Relaxed structures: F-43m CdS(100) on Pnma SrZrO3(010)

2 cells of CdS(100) on 1 of SrZrO3(010), with [001] along [001]; the film is strained by −0.6% and −1.4% in the plane and +1.6% along its normal. The learned potential PET-MAD placed the film on the substrate, for up to three pairs of terminations. DFT then relaxed up to 6 Å on each side of the interface, with the rest of the substrate held and the rest of the film rigid, and the same atoms of each slab alone.

The interface (16 Cd, 30 O, 16 S, 10 Sr and 10 Zr atoms), relaxed in r2SCAN+rVV10:
82
Lattice="5.782 0 0 0 5.8258 0 0 0 56" pbc="T T F"
O 3.272 2.736 6.857
O 5.402 5.648 6.856
Sr 3.007 0.238 7.001
Sr 5.671 3.154 7.006
O 1.163 1.737 8.604
O 1.73 4.651 8.603
Zr 0.014 0.02 8.857
Zr 2.879 2.931 8.858
O 4.058 1.171 9.158
O 4.616 4.085 9.159
O 0.414 0.118 10.954
Sr 5.761 2.729 10.969
O 2.478 3.032 10.954
Sr 2.914 5.641 10.967
O 4.118 1.238 12.679
O 4.555 4.151 12.679
Zr 0 0 12.992
Zr 2.891 2.913 12.992
O 1.227 1.675 13.305
O 1.664 4.588 13.305
Sr 2.855 0.178 15.043
O 3.312 2.806 15.043
Sr 0.036 3.091 15.043
O 5.361 5.718 15.043
O 1.227 1.675 16.781
O 1.664 4.588 16.781
Zr 0 0 17.094
Zr 2.891 2.913 17.094
O 4.118 1.238 17.407
O 4.555 4.151 17.407
O 0.42 0.107 19.144
Sr 5.746 2.735 19.144
O 2.47 3.02 19.144
Sr 2.927 5.648 19.144
O 4.13 1.251 20.857
O 4.546 4.16 20.911
Zr 2.877 2.895 21.179
Zr 0.012 5.812 21.181
O 1.222 1.682 21.465
O 1.667 4.591 21.515
O 5.391 0.062 23.241
O 3.271 2.758 23.243
Sr 2.872 0.128 23.308
Sr 0.005 2.955 23.306
O 1.501 4.43 24.834
O 1.38 1.515 24.986
Zr 2.876 2.973 25.209
Zr 0.006 5.797 25.212
O 4.423 4.274 25.328
O 4.243 1.367 25.522
Cd 4.339 1.482 27.687
S 2.667 3.154 28.134
S 0.256 5.662 28.136
Cd 1.459 1.498 29.645
Cd 4.353 4.406 29.576
S 2.928 0.036 31.105
S 5.772 2.952 31.108
Cd 4.35 1.494 32.585
Cd 1.459 4.407 32.585
S 0.014 0.037 34.074
S 2.905 2.95 34.074
Cd 1.459 1.494 35.563
Cd 4.35 4.407 35.563
S 2.905 0.037 37.052
S 0.014 2.95 37.052
Cd 4.35 1.494 38.541
Cd 1.459 4.407 38.541
S 0.014 0.037 40.03
S 2.905 2.95 40.03
Cd 1.459 1.494 41.519
Cd 4.35 4.407 41.519
S 2.905 0.037 43.007
S 0.014 2.95 43.007
Cd 4.35 1.494 44.496
Cd 1.459 4.407 44.496
S 0.026 0.033 45.97
S 2.896 2.958 45.971
Cd 1.455 1.5 47.481
Cd 4.351 4.411 47.471
S 3.103 0.236 48.985
S 5.606 2.772 48.993
Cd 1.456 4.426 49.207

The strained slab of F-43m CdS(100) alone (16 Cd and 16 S atoms), relaxed in r2SCAN+rVV10:
32
Lattice="5.782 0 0 0 5.8258 0 0 0 34.56" pbc="T T F"
Cd 4.34 1.48 6.617
S 2.705 3.129 6.834
S 0.2 5.663 6.828
Cd 1.451 1.48 8.348
Cd 4.345 4.396 8.341
S 2.909 0.035 9.848
S 5.78 2.933 9.849
Cd 4.344 1.485 11.321
Cd 1.453 4.398 11.321
S 0.007 0.028 12.81
S 2.898 2.941 12.81
Cd 1.453 1.485 14.299
Cd 4.344 4.398 14.299
S 2.898 0.028 15.788
S 0.007 2.941 15.788
Cd 4.344 1.485 17.277
Cd 1.453 4.398 17.277
S 0.007 0.028 18.766
S 2.898 2.941 18.766
Cd 1.453 1.485 20.255
Cd 4.344 4.398 20.255
S 2.898 0.028 21.743
S 0.007 2.941 21.743
Cd 4.344 1.485 23.232
Cd 1.453 4.398 23.232
S 0.02 0.024 24.706
S 2.89 2.949 24.707
Cd 1.449 1.491 26.217
Cd 4.344 4.402 26.207
S 3.097 0.227 27.721
S 5.6 2.763 27.729
Cd 1.449 4.417 27.943

The interface (16 Cd, 30 O, 16 S, 10 Sr and 10 Zr atoms), relaxed in r2SCAN+rVV10:
82
Lattice="5.782 0 0 0 5.8258 0 0 0 56" pbc="T T F"
O 4.189 1.306 6.79
O 4.484 4.22 6.784
Zr 5.714 0.023 7.062
Zr 2.957 2.938 7.062
O 1.35 1.535 7.285
O 1.542 4.449 7.287
Sr 2.829 0.134 8.905
Sr 0.061 3.045 8.904
O 3.302 2.832 9.016
O 5.373 5.742 9.015
O 1.225 1.672 10.742
O 1.665 4.585 10.743
Zr 2.884 2.901 11.074
Zr 0.005 5.813 11.074
O 4.118 1.238 11.373
O 4.555 4.151 11.373
O 0.42 0.107 13.111
Sr 5.746 2.735 13.111
O 2.47 3.02 13.111
Sr 2.927 5.648 13.111
O 4.118 1.238 14.848
O 4.555 4.151 14.848
Zr 0 0 15.161
Zr 2.891 2.913 15.161
O 1.227 1.675 15.474
O 1.664 4.588 15.474
Sr 2.855 0.178 17.212
O 3.312 2.806 17.212
Sr 0.036 3.091 17.212
O 5.361 5.718 17.212
O 1.227 1.675 18.95
O 1.664 4.588 18.95
Zr 0 0 19.263
Zr 2.891 2.913 19.263
O 4.118 1.238 19.576
O 4.555 4.151 19.576
O 0.413 0.11 21.3
Sr 5.757 2.717 21.282
O 2.467 3.015 21.317
Sr 2.914 5.656 21.302
O 4.598 4.087 23.024
O 4.086 1.217 23.1
Zr 5.779 0.005 23.409
Zr 2.902 2.943 23.355
O 1.219 1.695 23.675
O 1.717 4.624 23.663
Sr 2.946 0.262 25.303
Sr 0.033 3.143 25.274
O 5.308 5.562 25.333
O 3.231 2.818 25.454
Cd 3.443 3.426 27.536
S 5.392 2.116 28.19
S 2.11 5.333 28.177
Cd 3.771 0.756 29.653
Cd 0.805 3.724 29.727
S 2.343 2.271 31.152
S 5.193 5.196 31.199
Cd 0.876 0.819 32.657
Cd 3.767 3.732 32.657
S 5.213 2.276 34.145
S 2.322 5.189 34.145
Cd 3.767 0.819 35.634
Cd 0.876 3.732 35.634
S 2.322 2.276 37.123
S 5.213 5.189 37.123
Cd 0.876 0.819 38.612
Cd 3.767 3.732 38.612
S 5.213 2.276 40.101
S 2.322 5.189 40.101
Cd 3.767 0.819 41.59
Cd 0.876 3.732 41.59
S 2.322 2.276 43.078
S 5.213 5.189 43.078
Cd 0.876 0.819 44.567
Cd 3.767 3.732 44.567
S 5.226 2.271 46.041
S 2.314 5.197 46.043
Cd 3.768 0.824 47.542
Cd 0.872 3.738 47.552
S 2.521 2.475 49.056
S 5.024 5.01 49.064
Cd 0.873 0.838 49.278

The interface (16 Cd, 30 O, 16 S, 10 Sr and 10 Zr atoms), relaxed in r2SCAN+rVV10:
82
Lattice="5.782 0 0 0 5.8258 0 0 0 60.48" pbc="T T F"
O 4.189 1.306 7.761
O 4.484 4.22 7.756
Zr 5.714 0.023 8.034
Zr 2.957 2.938 8.034
O 1.35 1.535 8.257
O 1.542 4.449 8.258
Sr 2.829 0.134 9.877
Sr 0.061 3.045 9.876
O 3.302 2.832 9.987
O 5.373 5.742 9.987
O 1.225 1.672 11.714
O 1.665 4.585 11.715
Zr 2.884 2.901 12.045
Zr 0.005 5.813 12.046
O 4.118 1.238 12.344
O 4.555 4.151 12.344
O 0.42 0.107 14.082
Sr 5.746 2.735 14.082
O 2.47 3.02 14.082
Sr 2.927 5.648 14.082
O 4.118 1.238 15.82
O 4.555 4.151 15.82
Zr 0 0 16.133
Zr 2.891 2.913 16.133
O 1.227 1.675 16.446
O 1.664 4.588 16.446
Sr 2.855 0.178 18.184
O 3.312 2.806 18.184
Sr 0.036 3.091 18.184
O 5.361 5.718 18.184
O 1.227 1.675 19.922
O 1.664 4.588 19.922
Zr 0 0 20.235
Zr 2.891 2.913 20.235
O 4.118 1.238 20.547
O 4.555 4.151 20.547
O 0.407 0.117 22.281
Sr 5.756 2.73 22.268
O 2.476 3.02 22.279
Sr 2.918 5.646 22.275
O 4.595 4.113 24.027
O 4.074 1.202 24.078
Zr 0.004 0.018 24.371
Zr 2.882 2.944 24.373
O 1.183 1.723 24.637
O 1.713 4.65 24.613
Sr 2.972 0.237 26.226
Sr 5.692 3.145 26.23
O 3.294 2.818 26.373
O 5.362 5.619 26.37
S 1.254 1.472 28.491
Cd 2.483 2.678 30.141
Cd 0.054 0.282 30.172
S 4.156 1.49 31.628
S 1.274 4.394 31.592
Cd 2.708 0.017 33.111
Cd 5.603 2.964 33.111
S 1.265 1.491 34.586
S 4.156 4.404 34.586
Cd 5.602 0.034 36.075
Cd 2.711 2.947 36.075
S 4.156 1.491 37.564
S 1.265 4.404 37.564
Cd 2.711 0.034 39.053
Cd 5.602 2.947 39.053
S 1.265 1.491 40.541
S 4.156 4.404 40.541
Cd 5.602 0.034 42.03
Cd 2.711 2.947 42.03
S 4.156 1.491 43.519
S 1.265 4.404 43.519
Cd 2.711 0.034 45.008
Cd 5.602 2.947 45.008
S 1.265 1.491 46.497
S 4.156 4.404 46.497
Cd 5.607 0.051 47.972
Cd 2.694 2.933 47.984
S 4.178 1.508 49.476
S 1.275 4.428 49.465
Cd 5.314 3.308 50.908
Cd 3.061 5.576 50.901
S 4.041 4.302 52.657

The strained slab of F-43m CdS(100) alone (16 Cd and 16 S atoms), relaxed in r2SCAN+rVV10:
32
Lattice="5.782 0 0 0 5.8258 0 0 0 38.4" pbc="T T F"
S 1.151 1.599 7.084
Cd 0.157 0.33 8.831
Cd 2.404 2.601 8.841
S 4.153 1.474 10.274
S 1.268 4.399 10.265
Cd 2.707 0.025 11.767
Cd 5.572 2.967 11.758
S 1.252 1.497 13.245
S 4.143 4.41 13.245
Cd 5.589 0.04 14.734
Cd 2.698 2.953 14.734
S 4.143 1.497 16.223
S 1.252 4.41 16.223
Cd 2.698 0.04 17.712
Cd 5.589 2.953 17.712
S 1.252 1.497 19.201
S 4.143 4.41 19.201
Cd 5.589 0.04 20.689
Cd 2.698 2.953 20.689
S 4.143 1.497 22.178
S 1.252 4.41 22.178
Cd 2.698 0.04 23.667
Cd 5.589 2.953 23.667
S 1.252 1.497 25.156
S 4.143 4.41 25.156
Cd 5.593 0.057 26.632
Cd 2.681 2.938 26.643
S 4.165 1.514 28.135
S 1.262 4.434 28.124
Cd 5.301 3.314 29.567
Cd 3.047 5.582 29.56
S 4.028 4.308 31.316
